Relaxed structures from a DFT study of 2,2,6,6-tetramethyl-3,5-heptanedione (enol) adsorbed on amorphous SiO2 with 4.1 Si-CH3 per nm²

They can include metastable forms and reference structures, such as a clean host or a free molecule. Learned potentials proposed many of the starting structures, and made any amorphous part.

A slab (C23H68O110Si58), relaxed in r2SCAN+rVV10 with the first 68 atoms held:
259
Lattice="16.9037 0 0 -0.0083 17.1644 0 0 0 35" pbc="T T F"
H 10.616 1.342 5
H 2.16 9.924 5
H 2.668 0.668 5.221
H 15.612 7.37 5.189
H 7.798 8.538 5.236
H 11.116 9.251 5.221
H 7.156 15.953 5.189
H 16.245 17.12 5.236
O 8.445 7.943 5.618
O 16.893 16.526 5.618
O 2.127 1.013 5.933
O 10.575 9.595 5.933
O 16.772 5.327 6.092
O 8.316 13.909 6.092
H 2.018 3.974 6.212
H 10.465 12.556 6.212
Si 10.798 1.415 6.449
Si 15.903 6.655 6.436
Si 2.342 9.997 6.449
Si 7.447 15.237 6.436
O 12.301 2.023 6.744
Si 9.534 8.569 6.654
O 3.845 10.605 6.744
Si 1.078 17.151 6.654
H 5.013 0.811 6.884
H 13.46 9.393 6.884
Si 1.007 4.649 7.027
Si 9.455 13.231 7.027
O 9.667 2.399 7.086
O 14.518 6.223 7.147
O 2.218 8.501 7.092
O 1.211 10.981 7.086
O 6.062 14.805 7.147
O 10.665 17.083 7.092
O 10.306 7.273 7.21
O 1.85 15.855 7.21
O 16.693 7.598 7.481
O 8.237 16.18 7.481
O 14.925 2.126 7.704
O 6.469 10.708 7.704
O 0.374 0.865 7.784
O 1.732 5.891 7.81
O 8.822 9.447 7.784
O 10.179 14.474 7.81
O 10.386 4.781 7.875
O 1.93 13.363 7.875
Si 13.327 1.973 8
O 0.263 3.551 7.951
Si 1.32 7.47 7.968
Si 4.871 10.555 8
O 8.71 12.133 7.951
Si 9.767 16.052 7.968
Si 16.445 2.143 8.301
Si 9.608 3.451 8.312
Si 10.825 6.255 8.346
Si 7.989 10.725 8.301
Si 1.152 12.034 8.312
Si 2.369 14.837 8.346
O 13.062 0.506 8.647
O 4.606 9.089 8.647
O 8.096 3.811 8.835
O 16.543 12.393 8.835
O 12.956 3.131 9.101
O 4.5 11.713 9.101
O 10.351 2.717 9.562
O 1.894 11.3 9.562
O 10.039 6.651 9.685
O 1.583 15.233 9.685
Si 5.173 0.887 8.335
Si 13.614 9.47 8.335
O 6.308 2.007 8.481
O 14.747 10.592 8.478
O 12.414 6.214 8.659
Si 14.001 6.535 8.667
O 3.958 14.799 8.66
Si 5.545 15.117 8.665
O 14.176 8.101 8.986
O 5.724 16.682 8.985
O 3.841 1.283 9.175
O 12.276 9.864 9.167
O 1.288 7.895 9.525
O 9.736 16.472 9.527
Si 7.012 2.903 9.596
Si 15.455 11.486 9.593
O 14.891 5.785 9.814
O 6.439 14.368 9.806
O 16.478 1.976 9.899
O 8.008 10.566 9.902
Si 13.231 0.09 10.204
Si 4.778 8.666 10.201
O 5.857 3.77 10.338
O 14.301 12.355 10.333
O 6.213 7.996 10.431
O 14.663 16.598 10.435
O 7.922 1.984 10.589
O 2.098 2.536 10.583
O 16.365 10.558 10.579
O 10.527 11.108 10.59
Si 3.282 1.431 10.691
Si 13.153 2.983 10.712
O 3.573 7.738 10.715
Si 11.724 10.012 10.686
Si 4.686 11.558 10.711
O 12.023 16.318 10.717
O 0.119 4.359 10.812
O 8.554 12.94 10.831
Si 9.485 2.342 10.92
Si 0.537 2.777 10.929
Si 1.02 10.926 10.916
Si 8.971 11.357 10.942
Si 15.486 4.875 11.019
Si 2.002 8.071 10.961
Si 7.019 13.466 11.023
Si 10.452 16.646 10.963
O 13.128 1.428 11.094
O 14.621 3.521 11.052
Si 10.098 7.367 11.128
O 4.692 10.004 11.091
O 6.14 12.122 11.065
Si 1.647 15.941 11.133
O 11.231 8.543 11.21
O 2.774 17.128 11.216
O 8.687 8.092 11.351
O 0.232 16.652 11.363
O 10.182 1.005 11.513
O 1.725 9.594 11.514
O 4.437 2.05 11.688
Si 7.147 7.865 11.74
O 12.876 10.636 11.672
O 3.655 12.248 11.747
Si 15.592 16.437 11.744
Si 5.214 3.49 11.807
O 12.153 3.707 11.757
Si 13.653 12.069 11.8
O 0.912 12.248 11.844
O 9.398 3.651 11.867
O 1.474 7.036 12.06
O 9.92 15.618 12.068
O 10.262 6.197 12.241
O 6.929 6.326 12.186
O 1.827 14.771 12.247
O 15.346 14.899 12.177
O 0.343 2.163 12.398
O 4.204 4.602 12.434
O 8.772 10.754 12.419
O 12.641 13.181 12.43
O 15.354 5.454 12.536
O 6.873 14.072 12.528
O 6.507 3.665 12.801
O 14.947 12.244 12.789
O 15.283 0.42 12.865
Si 9.728 4.827 12.937
O 6.811 9.017 12.851
Si 1.258 13.404 12.929
H 1.96 4.207 13.078
H 10.357 12.783 13.166
H 0.292 4.591 13.258
Si 6.92 5.174 13.323
H 8.7 13.223 13.304
Si 15.355 13.748 13.317
Si 12.202 3.606 13.418
Si 3.714 12.164 13.408
Si 16.16 1.67 13.495
Si 7.657 10.282 13.498
Si 1.716 6.555 13.608
Si 10.167 15.156 13.622
H 11.442 1.339 13.709
H 13.197 1.344 13.711
C 1.258 4.769 13.695
H 4.712 9.897 13.685
O 15.282 2.998 13.833
H 2.959 9.912 13.798
O 6.786 11.622 13.811
C 9.663 13.385 13.754
Si 14.927 4.599 13.893
O 8.427 5.103 13.872
O 4.804 13.238 13.915
Si 6.413 13.217 13.875
O 16.866 13.707 13.859
O 10.824 4.264 13.955
O 13.316 4.639 13.964
Si 4.239 5.193 13.995
O 3.324 6.532 14.003
O 2.327 12.797 13.95
Si 12.682 13.769 13.99
O 11.775 15.115 13.999
C 12.32 1.888 14.05
C 3.865 10.458 14.069
H 12.266 7.266 14.159
H 11.355 8.771 14.226
O 5.781 5.618 14.379
H 16.706 7.869 14.4
O 14.223 14.188 14.381
O 13.919 9.277 14.491
H 8.279 16.485 14.453
H 9.807 0.199 14.597
H 1.312 8.741 14.613
H 15.151 10.16 14.603
H 1.283 4.355 14.7
C 0.846 7.757 14.703
C 9.332 16.384 14.72
H 0.764 0.23 14.774
H 3.149 3.098 14.81
C 11.649 7.892 14.804
H 11.585 11.681 14.771
H 9.659 13.004 14.773
H 9.027 8.816 14.909
C 0.101 1.065 15.011
H 12.311 1.906 15.143
H 10.755 7.323 15.072
C 8.411 9.701 15.066
O 15.865 10.652 15.15
C 3.812 3.861 15.215
H 3.924 10.497 15.159
C 12.242 12.436 15.199
C 6.934 14.017 15.447
H 0.697 1.853 15.475
H 4.742 3.375 15.518
C 15.526 5.364 15.455
H 15.255 6.42 15.496
H 9.034 10.475 15.519
H 13.167 11.94 15.504
H 6.504 15.02 15.494
H 16.593 5.282 15.63
H 8.001 14.093 15.622
H 16.277 0.712 15.744
C 13.683 9.033 15.697
H 0.873 7.47 15.755
H 7.625 9.439 15.778
H 9.399 16.113 15.775
H 1.276 11.11 15.982
H 3.352 4.273 16.115
C 12.401 8.282 16.074
H 11.771 12.835 16.1
H 13.147 6.247 16.246
H 15.009 4.859 16.275
H 16.456 12.909 16.302
H 6.491 13.438 16.261
H 11.343 10.161 16.435
C 15.612 10.339 16.404
C 14.56 9.513 16.725
C 12.709 7.015 16.882
C 11.542 9.216 16.942
C 1.082 10.763 16.997
H 1.322 9.7 17.057
H 10.585 8.732 17.151
H 11.775 6.615 17.284
C 16.242 12.535 17.302
C 16.525 11.024 17.395
H 15.198 12.753 17.542
H 13.382 7.207 17.719
H 1.743 11.304 17.677
H 14.357 9.284 17.758
H 12.026 9.439 17.894
H 16.877 13.066 18.014
C 16.286 10.544 18.824
H 16.447 9.467 18.918
H 15.275 10.774 19.164
H 0.08 11.048 19.493

A slab (C23H68O110Si58), relaxed in r2SCAN+rVV10 with the first 68 atoms held:
259
Lattice="16.9037 0 0 -0.0083 17.1644 0 0 0 35" pbc="T T F"
H 10.616 1.342 5
H 2.16 9.924 5
H 2.668 0.668 5.221
H 15.612 7.37 5.189
H 7.798 8.538 5.236
H 11.116 9.251 5.221
H 7.156 15.953 5.189
H 16.245 17.12 5.236
O 8.445 7.943 5.618
O 16.893 16.526 5.618
O 2.127 1.013 5.933
O 10.575 9.595 5.933
O 16.772 5.327 6.092
O 8.316 13.909 6.092
H 2.018 3.974 6.212
H 10.465 12.556 6.212
Si 10.798 1.415 6.449
Si 15.903 6.655 6.436
Si 2.342 9.997 6.449
Si 7.447 15.237 6.436
O 12.301 2.023 6.744
Si 9.534 8.569 6.654
O 3.845 10.605 6.744
Si 1.078 17.151 6.654
H 5.013 0.811 6.884
H 13.46 9.393 6.884
Si 1.007 4.649 7.027
Si 9.455 13.231 7.027
O 9.667 2.399 7.086
O 14.518 6.223 7.147
O 2.218 8.501 7.092
O 1.211 10.981 7.086
O 6.062 14.805 7.147
O 10.665 17.083 7.092
O 10.306 7.273 7.21
O 1.85 15.855 7.21
O 16.693 7.598 7.481
O 8.237 16.18 7.481
O 14.925 2.126 7.704
O 6.469 10.708 7.704
O 0.374 0.865 7.784
O 1.732 5.891 7.81
O 8.822 9.447 7.784
O 10.179 14.474 7.81
O 10.386 4.781 7.875
O 1.93 13.363 7.875
Si 13.327 1.973 8
O 0.263 3.551 7.951
Si 1.32 7.47 7.968
Si 4.871 10.555 8
O 8.71 12.133 7.951
Si 9.767 16.052 7.968
Si 16.445 2.143 8.301
Si 9.608 3.451 8.312
Si 10.825 6.255 8.346
Si 7.989 10.725 8.301
Si 1.152 12.034 8.312
Si 2.369 14.837 8.346
O 13.062 0.506 8.647
O 4.606 9.089 8.647
O 8.096 3.811 8.835
O 16.543 12.393 8.835
O 12.956 3.131 9.101
O 4.5 11.713 9.101
O 10.351 2.717 9.562
O 1.894 11.3 9.562
O 10.039 6.651 9.685
O 1.583 15.233 9.685
Si 5.168 0.887 8.335
Si 13.62 9.469 8.335
O 6.302 2.009 8.477
O 14.752 10.592 8.482
O 12.414 6.218 8.659
Si 14.001 6.535 8.665
O 3.958 14.797 8.658
Si 5.544 15.117 8.666
O 14.181 8.1 8.985
O 5.721 16.682 8.986
O 3.831 1.281 9.169
O 12.286 9.863 9.174
O 1.288 7.891 9.527
O 9.736 16.476 9.526
Si 7.007 2.904 9.592
Si 15.458 11.487 9.596
O 14.893 5.785 9.807
O 6.433 14.364 9.811
O 16.468 1.983 9.902
O 8.021 10.56 9.9
Si 13.233 0.085 10.202
Si 4.775 8.671 10.204
O 5.851 3.773 10.33
O 14.304 12.355 10.34
O 6.216 8.015 10.434
O 14.662 16.583 10.43
O 7.917 1.978 10.58
O 2.084 2.53 10.589
O 16.368 10.566 10.588
O 10.545 11.12 10.581
Si 3.278 1.431 10.688
Si 13.144 2.977 10.711
O 3.574 7.736 10.716
Si 11.729 10.015 10.689
Si 4.695 11.563 10.711
O 12.021 16.32 10.715
O 0.108 4.36 10.828
O 8.564 12.943 10.812
Si 9.477 2.344 10.916
Si 0.527 2.777 10.939
Si 1.026 10.927 10.919
Si 8.985 11.362 10.928
Si 15.475 4.881 11.022
Si 2.003 8.066 10.962
Si 7.026 13.457 11.018
Si 10.45 16.652 10.961
O 13.143 1.422 11.092
O 14.601 3.535 11.063
Si 10.103 7.361 11.132
O 4.673 10.008 11.094
O 6.161 12.103 11.057
Si 1.645 15.947 11.13
O 11.229 8.548 11.216
O 2.773 17.128 11.213
O 8.688 8.073 11.361
O 0.231 16.665 11.357
O 10.181 1.011 11.514
O 1.725 9.59 11.513
O 4.431 2.053 11.675
O 12.116 3.672 11.747
Si 7.145 7.861 11.745
O 12.884 10.633 11.687
Si 15.593 16.447 11.742
Si 5.206 3.489 11.799
O 9.372 3.666 11.843
Si 13.66 12.073 11.808
O 3.686 12.28 11.752
O 0.933 12.241 11.859
O 1.472 7.04 12.069
O 9.923 15.619 12.063
O 10.282 6.192 12.246
O 6.897 6.327 12.184
O 1.817 14.779 12.246
O 15.361 14.91 12.188
O 0.329 2.173 12.415
O 4.194 4.599 12.43
O 8.793 10.753 12.4
O 12.648 13.181 12.439
O 15.329 5.484 12.529
O 6.89 14.042 12.531
O 6.502 3.666 12.784
O 14.954 12.247 12.802
O 15.269 0.436 12.851
Si 9.716 4.823 12.927
O 6.828 9.014 12.861
Si 1.271 13.409 12.935
H 10.395 12.792 13.109
H 1.913 4.204 13.162
H 0.256 4.646 13.296
Si 6.908 5.168 13.317
H 8.731 13.198 13.262
Si 15.364 13.757 13.324
Si 12.173 3.582 13.409
Si 3.738 12.176 13.414
Si 16.122 1.697 13.496
Si 7.706 10.261 13.496
Si 1.722 6.576 13.622
Si 10.166 15.148 13.614
H 13.176 1.319 13.693
C 1.218 4.805 13.749
H 2.994 9.902 13.703
H 4.749 9.922 13.711
C 9.692 13.367 13.713
H 11.421 1.324 13.774
O 15.251 3.035 13.818
O 6.835 11.592 13.843
O 10.786 4.219 13.949
O 13.265 4.649 13.922
Si 14.875 4.63 13.879
O 8.419 5.125 13.856
Si 6.461 13.189 13.889
O 16.874 13.692 13.868
Si 4.234 5.189 13.99
O 3.331 6.536 13.997
C 3.867 10.46 14.047
O 2.358 12.829 13.952
O 4.85 13.212 13.954
Si 12.684 13.774 13.999
O 11.774 15.118 14.003
C 12.319 1.874 14.063
H 2.983 0.003 14.343
O 5.776 5.603 14.383
O 14.227 14.194 14.384
H 8.255 16.462 14.416
H 16.737 7.902 14.458
H 3.884 15.666 14.467
H 9.77 0.181 14.6
O 5.455 0.681 14.613
H 1.351 8.783 14.597
H 6.679 1.577 14.668
C 0.887 7.803 14.721
H 9.698 12.961 14.721
C 9.303 16.36 14.706
H 3.146 3.095 14.762
H 1.21 4.421 14.768
H 9.211 8.811 14.768
H 11.575 11.693 14.821
H 0.645 0.255 14.873
C 8.55 9.647 15.009
C 3.252 16.359 15.023
C 16.896 1.109 15.052
H 3.852 10.479 15.139
H 12.358 1.909 15.155
O 7.404 2.091 15.18
C 3.788 3.858 15.199
C 12.25 12.447 15.22
H 2.35 15.821 15.328
C 15.397 5.434 15.449
C 7.032 13.989 15.441
H 0.584 1.897 15.522
H 4.712 3.372 15.523
H 14.962 6.434 15.496
H 9.148 10.432 15.476
H 13.176 11.951 15.517
H 6.701 15.029 15.463
H 16.464 5.515 15.62
H 8.102 13.972 15.614
H 7.821 9.293 15.741
C 5.243 0.484 15.832
H 16.124 0.797 15.759
H 0.959 7.533 15.776
H 9.345 16.084 15.761
H 9.732 2.583 15.936
H 3.296 4.256 16.09
H 11.802 12.865 16.125
H 8.032 4.395 16.255
H 14.959 4.852 16.264
H 6.546 13.467 16.269
C 3.971 16.895 16.26
H 2.843 1.591 16.393
C 7.178 1.827 16.45
H 4.852 14.95 16.685
C 6.131 1.015 16.824
C 3.077 0.725 17.011
H 9.802 1.199 17.045
C 9.565 2.263 16.964
C 4.299 15.731 17.203
H 2.14 0.231 17.277
C 7.836 4.049 17.268
C 8.116 2.54 17.396
H 6.798 4.279 17.523
H 10.246 2.817 17.613
H 3.365 15.293 17.564
H 5.949 0.828 17.869
H 3.55 1.08 17.93
H 8.487 4.598 17.953
H 4.877 16.051 18.072
C 7.916 2.101 18.844
H 8.074 1.028 18.964
H 6.916 2.347 19.207
H 8.635 2.621 19.479

A slab (C23H68O110Si58), relaxed in r2SCAN+rVV10 with the first 68 atoms held:
259
Lattice="16.9037 0 0 -0.0083 17.1644 0 0 0 35" pbc="T T F"
H 10.616 1.342 5
H 2.16 9.924 5
H 2.668 0.668 5.221
H 15.612 7.37 5.189
H 7.798 8.538 5.236
H 11.116 9.251 5.221
H 7.156 15.953 5.189
H 16.245 17.12 5.236
O 8.445 7.943 5.618
O 16.893 16.526 5.618
O 2.127 1.013 5.933
O 10.575 9.595 5.933
O 16.772 5.327 6.092
O 8.316 13.909 6.092
H 2.018 3.974 6.212
H 10.465 12.556 6.212
Si 10.798 1.415 6.449
Si 15.903 6.655 6.436
Si 2.342 9.997 6.449
Si 7.447 15.237 6.436
O 12.301 2.023 6.744
Si 9.534 8.569 6.654
O 3.845 10.605 6.744
Si 1.078 17.151 6.654
H 5.013 0.811 6.884
H 13.46 9.393 6.884
Si 1.007 4.649 7.027
Si 9.455 13.231 7.027
O 9.667 2.399 7.086
O 14.518 6.223 7.147
O 2.218 8.501 7.092
O 1.211 10.981 7.086
O 6.062 14.805 7.147
O 10.665 17.083 7.092
O 10.306 7.273 7.21
O 1.85 15.855 7.21
O 16.693 7.598 7.481
O 8.237 16.18 7.481
O 14.925 2.126 7.704
O 6.469 10.708 7.704
O 0.374 0.865 7.784
O 1.732 5.891 7.81
O 8.822 9.447 7.784
O 10.179 14.474 7.81
O 10.386 4.781 7.875
O 1.93 13.363 7.875
Si 13.327 1.973 8
O 0.263 3.551 7.951
Si 1.32 7.47 7.968
Si 4.871 10.555 8
O 8.71 12.133 7.951
Si 9.767 16.052 7.968
Si 16.445 2.143 8.301
Si 9.608 3.451 8.312
Si 10.825 6.255 8.346
Si 7.989 10.725 8.301
Si 1.152 12.034 8.312
Si 2.369 14.837 8.346
O 13.062 0.506 8.647
O 4.606 9.089 8.647
O 8.096 3.811 8.835
O 16.543 12.393 8.835
O 12.956 3.131 9.101
O 4.5 11.713 9.101
O 10.351 2.717 9.562
O 1.894 11.3 9.562
O 10.039 6.651 9.685
O 1.583 15.233 9.685
Si 5.17 0.888 8.336
Si 13.619 9.47 8.335
O 6.299 2.014 8.481
O 14.752 10.591 8.481
O 12.414 6.216 8.659
Si 14.001 6.534 8.666
O 3.958 14.8 8.659
Si 5.546 15.117 8.667
O 14.179 8.1 8.985
O 5.723 16.683 8.985
O 3.836 1.283 9.177
O 12.285 9.865 9.173
O 1.288 7.892 9.527
O 9.736 16.479 9.524
Si 7.01 2.903 9.596
Si 15.458 11.486 9.596
O 14.889 5.784 9.812
O 6.435 14.368 9.814
O 16.473 1.984 9.901
O 8.017 10.56 9.9
Si 13.233 0.083 10.201
Si 4.776 8.67 10.203
O 5.859 3.768 10.349
O 14.304 12.354 10.34
O 6.215 8.011 10.433
O 14.662 16.584 10.429
O 7.92 1.975 10.581
O 2.092 2.534 10.592
O 16.368 10.564 10.586
O 10.54 11.118 10.583
Si 3.279 1.43 10.694
Si 13.144 2.975 10.711
O 3.574 7.737 10.716
Si 11.727 10.016 10.689
Si 4.691 11.562 10.711
O 12.021 16.317 10.714
O 0.108 4.363 10.823
O 8.56 12.94 10.816
Si 9.481 2.34 10.916
Si 0.531 2.781 10.936
Si 1.025 10.929 10.919
Si 8.98 11.359 10.932
Si 15.475 4.879 11.025
Si 2.002 8.069 10.963
Si 7.025 13.46 11.024
Si 10.45 16.646 10.961
O 13.141 1.42 11.091
O 14.601 3.531 11.066
Si 10.103 7.361 11.131
O 4.681 10.007 11.093
O 6.152 12.111 11.061
Si 1.643 15.946 11.131
O 11.228 8.548 11.215
O 2.775 17.126 11.218
O 8.686 8.068 11.363
O 0.232 16.671 11.352
O 10.18 1.005 11.515
O 1.725 9.593 11.513
O 4.436 2.043 11.692
O 12.115 3.669 11.748
Si 7.142 7.858 11.745
O 12.882 10.633 11.685
O 3.669 12.268 11.744
Si 15.594 16.447 11.739
Si 5.212 3.483 11.816
O 9.372 3.66 11.848
Si 13.657 12.074 11.808
O 0.924 12.246 11.854
O 1.471 7.041 12.069
O 9.918 15.606 12.053
O 10.289 6.19 12.242
O 6.891 6.318 12.176
O 15.369 14.909 12.183
O 1.811 14.783 12.251
O 0.332 2.178 12.409
O 4.195 4.585 12.45
O 8.785 10.746 12.401
O 12.643 13.181 12.435
O 15.333 5.473 12.535
O 6.894 14.047 12.537
O 15.272 0.436 12.85
O 6.504 3.657 12.812
O 14.949 12.249 12.803
Si 9.721 4.825 12.924
O 6.824 9.005 12.865
Si 1.264 13.409 12.936
H 10.386 12.768 13.13
H 1.918 4.202 13.176
H 0.262 4.65 13.294
Si 6.909 5.173 13.32
H 8.721 13.173 13.281
Si 15.36 13.759 13.323
Si 12.173 3.575 13.41
Si 3.73 12.171 13.406
Si 16.135 1.69 13.495
Si 7.697 10.258 13.5
Si 1.722 6.581 13.623
Si 10.154 15.132 13.606
H 13.177 1.315 13.702
H 2.987 9.902 13.722
H 4.742 9.918 13.706
C 9.683 13.353 13.723
H 11.422 1.313 13.762
O 15.267 3.024 13.838
C 1.22 4.809 13.754
O 8.423 5.132 13.85
O 6.821 11.589 13.835
O 10.789 4.22 13.948
O 13.272 4.633 13.924
Si 14.882 4.62 13.888
O 2.351 12.822 13.948
O 4.841 13.218 13.922
Si 6.452 13.188 13.893
O 16.869 13.693 13.87
Si 4.233 5.194 14.004
O 3.333 6.542 13.993
C 3.866 10.46 14.05
Si 12.678 13.773 13.997
O 11.761 15.112 13.998
C 12.313 1.867 14.063
H 4.737 16.267 14.326
O 5.778 5.606 14.388
O 14.22 14.204 14.375
H 8.25 16.477 14.371
H 3.078 16.837 14.438
H 16.734 7.899 14.461
H 9.786 0.159 14.579
H 1.344 8.787 14.599
H 4.412 0.807 14.67
C 0.885 7.804 14.723
H 9.692 12.969 14.741
C 9.288 16.353 14.683
H 0.671 0.205 14.792
H 1.202 4.431 14.775
H 9.202 8.817 14.782
H 11.578 11.69 14.829
H 3.108 3.128 14.854
C 4.077 16.949 14.867
C 0.053 1.077 15.017
C 8.538 9.653 15.017
H 3.866 10.488 15.142
H 12.34 1.901 15.155
H 8.317 2.161 15.168
C 3.785 3.888 15.242
C 12.255 12.447 15.221
H 6.755 15.053 15.429
H 0.693 1.845 15.456
C 15.395 5.432 15.455
H 14.957 6.431 15.496
H 9.133 10.44 15.482
H 13.184 11.953 15.513
C 6.996 13.989 15.451
H 4.707 3.393 15.554
H 16.461 5.517 15.632
H 7.809 9.301 15.749
H 8.049 13.891 15.694
H 9.3 16.081 15.74
H 16.221 0.777 15.765
H 0.959 7.535 15.778
H 6.023 1.342 15.931
H 7.14 3.23 15.948
C 8.142 2.802 16.036
H 8.851 3.628 15.989
H 4.041 14.466 16.036
H 3.335 4.321 16.139
H 11.813 12.866 16.128
H 2.436 15.182 16.14
H 14.956 4.854 16.272
H 6.417 13.555 16.269
C 4.028 16.616 16.363
C 3.446 15.217 16.555
H 2.131 0.408 16.736
C 6.286 0.636 16.701
H 10.127 1.007 16.694
H 3.514 1.494 16.956
C 5.403 16.716 17.02
C 3.156 0.474 17.105
C 8.325 2.046 17.349
C 7.432 0.829 17.442
C 9.797 1.646 17.513
H 10.413 2.547 17.509
H 3.4 14.952 17.611
O 5.714 15.882 17.907
H 3.146 0.264 18.176
H 9.96 1.115 18.45
H 6.882 3.271 18.438
H 6.996 16.433 18.364
O 7.763 17.133 18.376
C 7.925 2.962 18.523
H 8.551 3.857 18.512
H 8.062 2.452 19.477
